Relaxed crystal structures

Rb2Pb2S3 (I213), relaxed in PBEsol:
{"group": "I2_13", "cell": {"a": 10.021}, "sites": [["Rb", "8a", 0.2115, 0.2115, 0.2115], ["Pb", "8a", 0.9914, 0.9914, 0.9914], ["S", "12b", 0.9361, 0, 0.25]]}

Rb2Pb2S3 (C2/c), relaxed in r2SCAN+rVV10:
{"group": "C2/c", "cell": {"a": 14.456, "b": 8.43, "c": 8.277, "beta": 110.45}, "sites": [["Rb", "8f", 0.1143, 0.1236, 0.9808], ["Pb", "8f", 0.1421, 0.6059, 0.9306], ["S", "4e", 0, 0.1944, 0.25], ["S", "8f", 0.2824, 0.3022, 0.3064]]}

RbAuS3 (C2/c), relaxed in r2SCAN+rVV10:
{"group": "C2/c", "cell": {"a": 7.094, "b": 11.192, "c": 7.687, "beta": 119.47}, "sites": [["Rb", "4e", 0, 0.0697, 0.25], ["Au", "4c", 0.25, 0.25, 0], ["S", "4e", 0, 0.4222, 0.25], ["S", "8f", 0.2657, 0.3198, 0.291]]}

Rb2Pb2S3 (C2/c), relaxed in r2SCAN+rVV10:
{"group": "C2/c", "cell": {"a": 11.851, "b": 10.936, "c": 7.558, "beta": 114.21}, "sites": [["Pb", "8f", 0.1619, 0.0794, 0.9793], ["Rb", "8f", 0.0873, 0.6857, 0.0367], ["S", "4e", 0, 0.081, 0.25], ["S", "8f", 0.2039, 0.4235, 0.2518]]}

Rb2TlBiS3 (P-1), relaxed in r2SCAN+rVV10:
{"group": "P-1", "cell": {"a": 8.163, "b": 7.886, "c": 7.761, "alpha": 108.36, "beta": 107.62, "gamma": 85.91}, "sites": [["Bi", "2i", 0.0962, 0.2353, 0.9835], ["Tl", "2i", 0.7582, 0.9388, 0.5199], ["Rb", "2i", 0.4123, 0.7762, 0.066], ["Rb", "2i", 0.229, 0.596, 0.4904], ["S", "2i", 0.9148, 0.0875, 0.2227], ["S", "2i", 0.8035, 0.6256, 0.2365], ["S", "2i", 0.3765, 0.2369, 0.2356]]}

RbTlPbS2 (P21/m), relaxed in r2SCAN+rVV10:
{"group": "P2_1/m", "cell": {"a": 7.364, "b": 4.158, "c": 10.355, "beta": 104.52}, "sites": [["Rb", "2e", 0.2539, 0.25, 0.0083], ["S", "2e", 0.6687, 0.25, 0.2166], ["S", "2e", 0.1472, 0.75, 0.2296], ["Pb", "2e", 0.023, 0.25, 0.3552], ["Tl", "2e", 0.5548, 0.75, 0.3766]]}

RbTlPbS2 (P21/m), relaxed in r2SCAN+rVV10:
{"group": "P2_1/m", "cell": {"a": 7.227, "b": 4.09, "c": 10.504, "beta": 89.67}, "sites": [["Rb", "2e", 0.2589, 0.25, 0.0041], ["S", "2e", 0.5903, 0.25, 0.2188], ["S", "2e", 0.0667, 0.75, 0.2113], ["Pb", "2e", 0.9074, 0.25, 0.3434], ["Tl", "2e", 0.4113, 0.75, 0.3693]]}

RbTl3PbS3 (P21/m), relaxed in r2SCAN+rVV10:
{"group": "P2_1/m", "cell": {"a": 7.117, "b": 4.087, "c": 16.917, "beta": 81.96}, "sites": [["Rb", "2e", 0.2597, 0.25, 0.001], ["S", "2e", 0.5443, 0.25, 0.1387], ["S", "2e", 0.0308, 0.75, 0.1325], ["Pb", "2e", 0.8435, 0.25, 0.2158], ["Tl", "2e", 0.3372, 0.75, 0.2338], ["Tl", "2e", 0.4684, 0.25, 0.3966], ["Tl", "2e", 0.9308, 0.75, 0.4016], ["S", "2e", 0.7511, 0.25, 0.5108]]}

RbNaPb2S3 (Cc), relaxed in r2SCAN+rVV10:
{"group": "Cc", "cell": {"a": 14.386, "b": 8.275, "c": 7.511, "beta": 108.67}, "sites": [["Rb", "4a", 0.1143, 0.1321, 0.9808], ["Na", "4a", 0.8745, 0.1132, 0.4792], ["Pb", "4a", 0.16, 0.6077, 0.9561], ["Pb", "4a", 0.8796, 0.6023, 0.559], ["S", "4a", 1.0085, 0.1939, 0.2919], ["S", "4a", 0.3012, 0.3239, 0.2918], ["S", "4a", 0.7441, 0.3217, 0.2157]]}

RbKPb2S3 (Cc), relaxed in r2SCAN+rVV10:
{"group": "Cc", "cell": {"a": 14.502, "b": 8.332, "c": 8.039, "beta": 110.1}, "sites": [["Rb", "4a", 0.1143, 0.1262, 0.9808], ["K", "4a", 0.8821, 0.1146, 0.5113], ["Pb", "4a", 0.1466, 0.6086, 0.9368], ["Pb", "4a", 0.8641, 0.6024, 0.5686], ["S", "4a", 0.0013, 0.1905, 0.26], ["S", "4a", 0.2863, 0.3052, 0.3019], ["S", "4a", 0.7265, 0.3082, 0.2021]]}

RbKPb2S3 (Cc), relaxed in r2SCAN+rVV10:
{"group": "Cc", "cell": {"a": 11.769, "b": 10.667, "c": 7.554, "beta": 114.43}, "sites": [["Pb", "4a", 0.1619, 0.0848, 0.9793], ["Pb", "4a", 0.8374, 0.0801, 0.5179], ["Rb", "4a", 0.0874, 0.6838, 0.0433], ["K", "4a", 0.9096, 0.6847, 0.4795], ["S", "4a", 0.0006, 0.0831, 0.2476], ["S", "4a", 0.2053, 0.4143, 0.2525], ["S", "4a", 0.8011, 0.4311, 0.2533]]}

RbKPb2S3 (P-1), relaxed in r2SCAN+rVV10:
{"group": "P-1", "cell": {"a": 7.938, "b": 7.95, "c": 7.562, "alpha": 108.1, "beta": 107.65, "gamma": 84.57}, "sites": [["Pb", "2i", 0.0708, 0.251, 0.9836], ["Pb", "2i", 0.7641, 0.911, 0.5227], ["Rb", "2i", 0.4144, 0.7766, 0.0472], ["K", "2i", 0.2304, 0.6028, 0.4832], ["S", "2i", 0.9101, 0.0782, 0.2439], ["S", "2i", 0.7992, 0.6172, 0.2549], ["S", "2i", 0.3677, 0.2396, 0.2552]]}
